Relaxed point defects in Sr2GdRuO6 (P21/c)

Each is one defect in a periodic cell, named by the atoms that it adds and removes. Nearby atoms may have rearranged, and its site needn't be the most stable one. Unless it was free, the lattice is the bulk crystal's, which may come from another functional.

One interstitial He atom (Gd2HeO12Ru2Sr4), relaxed in r2SCAN with the lattice free:
21
Lattice="5.7728 0.0158 -0.0194 0.016 5.9534 -0.1233 -5.7339 -0.1876 8.3213" pbc="T T T"
Gd 5.705 0.163 0.043
O 1.683 4.674 0.277
Sr -0.103 3.275 1.818
O 3.161 2.96 1.873
He 1.405 1.434 2.099
O -0.337 5.862 2.203
Sr 2.927 5.548 2.258
O 1.14 4.149 3.8
Gd -2.897 2.707 4.157
Ru 0.008 5.735 4.155
O 1.616 0.857 4.271
O -1.545 4.524 4.263
O -1.163 1.314 4.575
O 0.275 5.506 6.066
Sr -0.025 2.934 6.22
Sr -2.885 5.701 6.178
O -3.185 3.13 6.332
O -1.763 1.369 7.945
O -1.365 4.112 8.134
O -4.541 1.825 8.249
Ru -2.918 2.9 8.243

One interstitial Li atom (Gd8LiO48Ru8Sr16, net moment 0.1 μB), relaxed in r2SCAN with the lattice free:
81
Lattice="11.551 0.0138 -0.0263 -5.7207 5.8715 8.2239 -11.4554 -0.0368 16.4643" pbc="T T T"
Gd 5.807 0.009 0.007
O -0.333 0.092 2.203
O 5.079 0.342 2.161
O 7.312 1.191 3.707
O 1.634 1.115 3.814
Ru 5.753 0.034 4.05
O -1.056 1.584 4.424
O 4.691 1.596 4.542
Sr -2.803 0.264 6.126
Sr 2.981 0.259 6.129
Sr 0.015 3.168 6.155
Sr 5.781 3.2 6.173
O -3.258 2.832 6.307
O 2.518 2.888 6.293
O -1.256 1.773 7.874
O 4.504 1.786 7.878
O -1.705 4.499 7.932
O 4.107 4.545 7.888
Ru -2.821 2.894 8.205
Ru 2.962 2.954 8.196
O -3.937 1.297 8.482
O 1.827 1.37 8.513
O 1.414 4.121 8.533
O -4.395 4.034 8.557
O -2.414 2.898 10.134
O 3.401 3.039 10.099
Sr 0.116 2.67 10.223
Sr 2.98 5.654 10.248
Sr -5.679 2.646 10.278
O -6.121 0.076 10.414
O -0.348 0.065 10.418
Sr -3.093 5.304 10.398
O 1.153 4.346 11.814
O -4.147 1.103 12.029
O 1.618 1.178 11.968
O -4.616 4.193 12.039
Ru 0.106 -0.014 12.331
Gd 2.936 2.961 12.287
Ru -5.683 5.854 12.344
Gd -2.802 2.84 12.372
O -6.841 1.559 12.649
O -7.275 4.733 12.631
O -1.507 4.705 12.591
O -1.031 1.538 12.68
O 0.544 5.692 14.148
O -5.237 5.733 14.226
Sr -5.707 3.129 14.347
Sr -2.755 0.124 14.413
Sr -8.456 0.195 14.394
Sr -0.02 3.154 14.352
O -9.081 2.771 14.531
O -3.209 2.712 14.553
O -1.666 4.498 16.036
O -7.488 4.565 15.996
O -6.975 1.815 16.102
O -1.176 1.775 16.164
Ru -2.757 2.912 16.438
Ru -8.577 3.01 16.366
Gd -5.656 5.855 16.422
Gd 0.098 5.864 16.381
Gd -11.381 -0.011 16.452
O -4.312 4.079 16.712
O -3.872 1.325 16.83
O -10.141 4.055 16.76
O -9.504 1.295 16.93
Li -7.676 1.41 17.792
O -8.005 3.139 18.306
O -2.33 3.081 18.337
Sr -11.372 2.675 18.529
Sr -5.438 2.813 18.523
Sr -8.585 5.673 18.489
Sr -2.795 5.676 18.486
O -10.293 4.254 20.23
O -4.461 4.31 20.224
Gd -8.503 2.913 20.533
Gd -14.284 2.904 20.573
Ru -11.423 5.836 20.555
O -12.964 4.68 20.877
O -7.145 4.678 20.904
O -11.01 5.735 22.474
O -5.134 5.763 22.455

One interstitial C atom (CGd8O48Ru8Sr16, net moment 2.9 μB), relaxed in r2SCAN with the lattice free:
81
Lattice="11.5634 -0.0135 0.0132 -5.7127 5.8791 8.2182 -11.4116 -0.0463 16.4791" pbc="T T T"
O -0.402 0.129 2.206
O 5.422 0.098 2.233
O 1.585 1.146 3.838
O 7.405 1.134 3.822
O -1.075 1.604 4.452
O 4.73 1.563 4.497
Sr -2.74 0.4 6.067
Sr 0.051 3.186 6.149
Sr 3.023 0.259 6.187
Sr 5.748 3.193 6.171
O -3.294 2.898 6.315
O 2.594 2.874 6.288
O -1.249 1.797 7.861
O 4.557 1.784 7.922
O -1.671 4.501 7.886
O 4.142 4.553 7.926
Gd -5.694 0.007 8.229
Gd 0.097 0.004 8.196
Ru -2.805 2.947 8.22
Ru 2.998 2.942 8.216
Gd 0.097 5.834 8.241
O 1.867 1.343 8.503
O 1.429 4.092 8.517
O -3.914 1.354 8.566
O -4.344 4.118 8.557
O -2.346 2.998 10.128
O 3.391 3.025 10.127
Sr -5.667 2.749 10.246
Sr 0.163 2.68 10.249
Sr 2.943 5.622 10.27
O -0.346 0.042 10.394
Sr -2.792 5.563 10.424
O -6.166 0.174 10.482
O 1.629 1.113 11.943
O -4.577 4.264 11.99
O 1.208 4.26 11.963
O -4.18 1.196 12.058
Gd -2.817 2.911 12.326
Gd 2.967 2.895 12.335
Ru -5.682 5.857 12.337
Ru 0.136 5.852 12.349
Ru -5.695 -0.004 12.37
O -1.074 1.504 12.598
O -7.251 4.702 12.64
O -1.464 4.716 12.647
O -6.852 1.547 12.795
O -5.191 5.712 14.214
Sr -0.185 3.142 14.27
O 0.607 5.671 14.259
Sr -8.496 0.109 14.404
Sr -2.692 0.124 14.42
O -9.36 2.542 14.432
Sr -5.623 3.105 14.395
O -3.101 2.747 14.552
Ru -8.949 3.605 15.909
O -7.389 4.611 15.86
O -1.635 4.517 16.123
O -1.118 1.783 16.221
O -7.146 1.636 16.329
Gd -11.353 0.003 16.478
Ru -2.726 2.906 16.471
O -4.323 4.034 16.716
O -3.848 1.312 16.804
O -9.342 1.211 16.96
C -8.261 2.094 17.014
O -10.133 4.167 17.249
O -7.963 2.489 18.293
O -2.347 3.047 18.383
Sr -2.79 5.632 18.467
Sr -5.433 2.63 18.553
Sr -8.58 5.782 18.638
Sr -11.428 2.671 18.678
O -4.471 4.263 20.232
O -10.219 4.301 20.274
Gd -8.47 2.862 20.546
Ru -5.608 5.832 20.528
Gd -2.715 2.925 20.6
O -7.164 4.656 20.8
O -12.908 4.66 20.892
O -5.205 5.722 22.456
O -10.945 5.772 22.505

One interstitial N atom (Gd8NO48Ru8Sr16, net moment 1 μB), relaxed in r2SCAN with the lattice free:
81
Lattice="-11.6082 -0.0093 -0.0514 -5.7056 -5.8216 8.223 -11.4018 0.0629 16.4975" pbc="T T T"
Sr -8.781 -0.224 2.037
Sr -2.924 -0.244 2.028
O -10.452 -1.569 3.734
O -4.673 -1.573 3.711
Gd -8.662 -2.891 4.119
Ru -11.563 0.007 4.1
Ru -5.767 0.006 4.102
O -13.122 -1.162 4.36
O -7.337 -1.11 4.406
O -11.15 -0.141 6.02
O -5.316 -0.12 5.994
O -14.965 -3.065 6.148
Sr -11.623 -2.722 6.07
Sr -5.798 -2.706 6.156
O -9.084 -3.012 6.324
O -12.93 -4.148 7.647
O -13.362 -1.421 7.788
O -7.079 -4.061 7.914
O -7.535 -1.326 7.904
Ru -14.487 -2.996 8.063
Ru -8.618 -2.909 8.219
Gd -5.725 -0.002 8.23
Gd -11.574 -0.063 8.263
O -16.083 -1.85 8.355
O -15.55 -4.572 8.454
O -9.734 -4.513 8.541
O -10.171 -1.77 8.553
N -14.13 -3.032 9.916
O -8.214 -2.806 10.151
Sr -17.248 -3.098 10.255
Sr -8.652 -0.159 10.275
O -17.71 -5.676 10.406
O -11.949 -5.664 10.402
Sr -11.112 -3.217 10.358
O -13.301 -2.139 10.407
O -16.073 -1.502 11.893
O -9.869 -4.699 12.029
O -15.713 -4.668 12.058
O -10.326 -1.534 12.066
Gd -20.136 -2.899 12.348
Ru -17.253 0.019 12.32
Gd -14.328 -2.853 12.374
O -18.765 -1.167 12.628
O -18.378 -4.246 12.687
O -12.549 -4.218 12.679
O -12.985 -1.072 12.858
O -16.796 -0.138 14.22
Sr -20.111 -5.645 14.346
O -10.972 -0.042 14.297
Sr -14.34 -5.593 14.409
Sr -17.294 -2.726 14.433
Sr -11.495 -2.655 14.421
O -20.58 -2.993 14.546
O -14.796 -2.998 14.545
O -18.627 -4.102 16.143
O -12.812 -4.061 16.114
O -18.995 -1.353 16.14
O -13.208 -1.322 16.151
Ru -20.142 -2.899 16.45
Gd -17.249 0.05 16.449
Ru -14.342 -2.899 16.452
Gd -11.431 0.034 16.495
O -21.298 -4.457 16.755
O -15.491 -4.473 16.761
O -21.677 -1.744 16.79
O -15.882 -1.733 16.772
O -13.875 -2.801 18.344
O -19.699 -2.851 18.376
Sr -20.128 -5.715 18.547
Sr -22.954 -3.098 18.524
Sr -17.143 -3.093 18.519
O -23.422 -5.685 18.629
O -17.611 -5.597 18.713
O -21.455 -4.575 20.281
O -15.612 -4.645 20.25
Ru -17.168 -5.773 20.621
Gd -14.282 -2.87 20.561
O -24.109 -4.25 20.869
O -18.3 -4.195 20.944
Sr -25.795 -5.601 22.576
Sr -20.011 -5.555 22.698

One interstitial Cu atom (CuGd8O48Ru8Sr16), relaxed in r2SCAN with the lattice free:
81
Lattice="11.6748 -0.0009 -0.008 -5.7764 5.8296 8.2544 -11.5519 -0.0236 16.5262" pbc="T T T"
O -0.389 0.031 2.2
O 5.44 0.023 2.218
O 7.352 1.222 3.77
O 1.488 1.267 3.818
Ru 5.889 -0.001 4.135
O -1.26 1.471 4.336
O 4.667 1.498 4.439
Sr 0.109 3.006 5.598
Sr 5.83 3.084 6.132
Sr -2.817 0.192 6.179
Sr 3.013 0.19 6.202
O 2.569 2.837 6.336
O -3.344 2.859 6.333
O -1.283 1.819 7.786
O 4.608 1.78 7.887
O 4.094 4.502 7.937
O -1.872 4.589 7.999
Ru -2.915 2.943 8.247
Cu 0.13 2.882 8.25
Ru 3.066 2.874 8.25
Gd 0.043 5.792 8.213
Gd 5.903 5.812 8.225
Gd -5.759 -0.004 8.268
Gd 0.082 0.005 8.294
O 1.981 1.241 8.511
O -3.932 1.295 8.541
O -4.48 4.012 8.595
O 1.463 4.033 8.72
O -2.452 2.978 10.169
O 3.503 2.95 10.159
Sr -2.886 5.621 10.302
Sr 2.959 5.626 10.322
Sr -5.681 2.728 10.371
O -6.199 0.161 10.475
O -0.387 0.211 10.501
Sr -0.002 2.811 10.903
O -4.182 1.124 12.075
O 1.646 1.155 12.111
O -4.535 4.311 12.072
O 1.388 4.338 12.151
Ru -5.734 -0.018 12.37
Gd -8.599 2.873 12.396
Gd -2.869 2.886 12.436
Ru -5.757 5.811 12.366
O -1.355 4.541 12.688
O -7.224 4.59 12.724
O -6.837 1.531 12.795
O -1.042 1.552 12.834
O -5.32 5.785 14.285
O 0.536 5.772 14.296
Sr -8.594 0.171 14.452
Sr -2.762 0.167 14.477
Sr 0.092 3.118 14.528
Sr -5.794 3.151 14.494
O -9.05 2.773 14.615
O -3.284 2.778 14.622
O -7.04 1.744 16.208
O -1.235 1.739 16.212
O -7.491 4.494 16.178
O -1.658 4.465 16.172
Ru -8.612 2.894 16.51
Ru -2.806 2.89 16.517
O -10.186 4.04 16.813
O -4.374 4.046 16.822
O -9.757 1.32 16.852
O -3.932 1.294 16.851
O -8.141 3.006 18.407
O -2.362 3.013 18.407
Sr -5.631 2.632 18.527
Sr -11.507 2.664 18.499
Sr -8.666 5.614 18.554
Sr -2.817 5.621 18.567
O -10.379 4.234 20.197
O -4.586 4.257 20.223
Gd -8.551 2.9 20.599
Gd -2.825 2.915 20.62
Ru -5.687 5.806 20.654
O -13.071 4.636 20.9
O -7.235 4.66 20.961
O -11.049 5.575 22.527
O -5.206 5.631 22.545
